Relaxed crystal structures

LiNiPO4 (Cmcm), relaxed in HSE06:
{"group": "Cmcm", "cell": {"a": 5.381, "b": 8.147, "c": 6.106}, "sites": [["Li", "4c", 0, 0.3303, 0.25], ["Ni", "4a", 0, 0, 0], ["P", "4c", 0, 0.6495, 0.25], ["O", "8f", 0, 0.2459, 0.5446], ["O", "8g", 0.2302, 0.532, 0.25]]}

Li3Ni2RuO6 (C2/m), relaxed in HSE06:
{"group": "C2/m", "cell": {"a": 5.116, "b": 8.851, "c": 5.077, "beta": 109.82}, "sites": [["Ru", "2a", 0, 0, 0], ["Ni", "4g", 0, 0.3332, 0], ["Li", "4h", 0, 0.1671, 0.5], ["Li", "2d", 0, 0.5, 0.5], ["O", "8j", 0.2345, 0.1576, 0.2308], ["O", "4i", 0.7607, 0, 0.2263]]}

LiOsO3 (R3c), relaxed in HSE06:
{"group": "R3c", "cell": {"a": 5.041, "c": 13.288}, "sites": [["Os", "6a", 0, 0, 0], ["Li", "6a", 0, 0, 0.282], ["O", "18b", 0.0428, 0.3377, 0.0804]]}

Li2Fe3SbO8 (Cm), relaxed in HSE06:
{"group": "Cm", "cell": {"a": 10.502, "b": 5.932, "c": 5.939, "beta": 126.35}, "sites": [["Fe", "2a", 0.125, 0, 0.875], ["Li", "2a", 0.8748, 0, 0.1713], ["Sb", "2a", 0.5021, 0, 0.522], ["Li", "2a", 0.5046, 0, 0.037], ["Fe", "4b", 0.2443, 0.2584, 0.5188], ["O", "2a", 0.2494, 0, 0.7533], ["O", "2a", 0.2602, 0, 0.2897], ["O", "4b", 0.4933, 0.2341, 0.7559], ["O", "2a", 0.7471, 0, 0.3114], ["O", "2a", 0.7376, 0, 0.7567], ["O", "4b", 0.5109, 0.2325, 0.3024]]}

LiFe2OsO6 (R3), relaxed in HSE06:
{"group": "R3", "cell": {"a": 5.067, "c": 13.886}, "sites": [["Li", "3a", 0, 0, 0.135], ["Fe", "3a", 0, 0, 0.3515], ["Os", "3a", 0, 0, 0.6569], ["Fe", "3a", 0, 0, 0.8593], ["O", "9b", 0.3204, -0.0063, 0.2554], ["O", "9b", 0.7167, 0.0197, 0.7488]]}

Li2Fe3VO8 (Imm2), relaxed in HSE06:
{"group": "Imm2", "cell": {"a": 5.802, "b": 5.954, "c": 8.227}, "sites": [["Fe", "2a", 0, 0, 0], ["V", "2b", 0, 0.5, 0.2501], ["Fe", "4d", 0, 0.2604, 0.6446], ["Li", "4c", 0.265, 0, 0.38], ["O", "4c", 0.2681, 0, 0.1295], ["O", "4d", 0, 0.2518, 0.8697], ["O", "4c", 0.244, 0, 0.6293], ["O", "4d", 0, 0.2753, 0.3696]]}

Li2Fe3VO8 (Imm2), relaxed in r2SCAN+U:
{"group": "Imm2", "cell": {"a": 5.821, "b": 5.964, "c": 8.211}, "sites": [["Fe", "2a", 0, 0, 0], ["V", "2b", 0, 0.5, 0.2511], ["Fe", "4d", 0, 0.2601, 0.6422], ["Li", "4c", 0.264, 0, 0.3793], ["O", "4c", 0.2676, 0, 0.1302], ["O", "4d", 0, 0.253, 0.8697], ["O", "4c", 0.2447, 0, 0.6294], ["O", "4d", 0, 0.2722, 0.3723]]}

Li4Cr3MoO8 (R-3m), relaxed in HSE06:
{"group": "R-3m", "cell": {"a": 5.884, "c": 14.378}, "sites": [["Mo", "3a", 0, 0, 0], ["Cr", "9d", 0.5, 0, 0.5], ["Li", "3b", 0, 0, 0.5], ["Li", "9e", 0.5, 0, 0], ["O", "6c", 0, 0, 0.24], ["O", "18h", 0.161, -0.161, 0.0901]]}

Li2Fe3VO8 (Amm2), relaxed in HSE06:
{"group": "Amm2", "cell": {"a": 6.179, "b": 5.634, "c": 8.551}, "sites": [["Fe", "4c", 0.2635, 0, 0.015], ["V", "2a", 0, 0, 0.6499], ["Fe", "2b", 0.5, 0, 0.3507], ["Li", "2a", 0, 0, 0.3364], ["Li", "2b", 0.5, 0, 0.6635], ["O", "4d", 0, 0.2425, 0.5208], ["O", "4e", 0.5, 0.2605, 0.4902], ["O", "4c", 0.261, 0, 0.229], ["O", "4c", 0.2169, 0, 0.7653]]}

Li2Fe3O4(AsO4) (Imm2), relaxed in r2SCAN+U:
{"group": "Imm2", "cell": {"a": 5.784, "b": 5.982, "c": 8.165}, "sites": [["Fe", "2a", 0, 0, 0], ["As", "2b", 0, 0.5, 0.2617], ["Fe", "4d", 0, 0.2631, 0.642], ["Li", "4c", 0.262, 0, 0.379], ["O", "4c", 0.267, 0, 0.131], ["O", "4d", 0, 0.2517, 0.8693], ["O", "4c", 0.2581, 0, 0.6342], ["O", "4d", 0, 0.264, 0.3763]]}

LiFeTcO4 (Imma), relaxed in HSE06:
{"group": "Imma", "cell": {"a": 5.88, "b": 6.086, "c": 8.312}, "sites": [["Tc", "4a", 0, 0, 0], ["Li", "4d", 0.25, 0.25, 0.75], ["Fe", "4e", 0, 0.25, 0.363], ["O", "8h", 0, -0.002, 0.2394], ["O", "8i", 0.2286, 0.25, 0.9999]]}
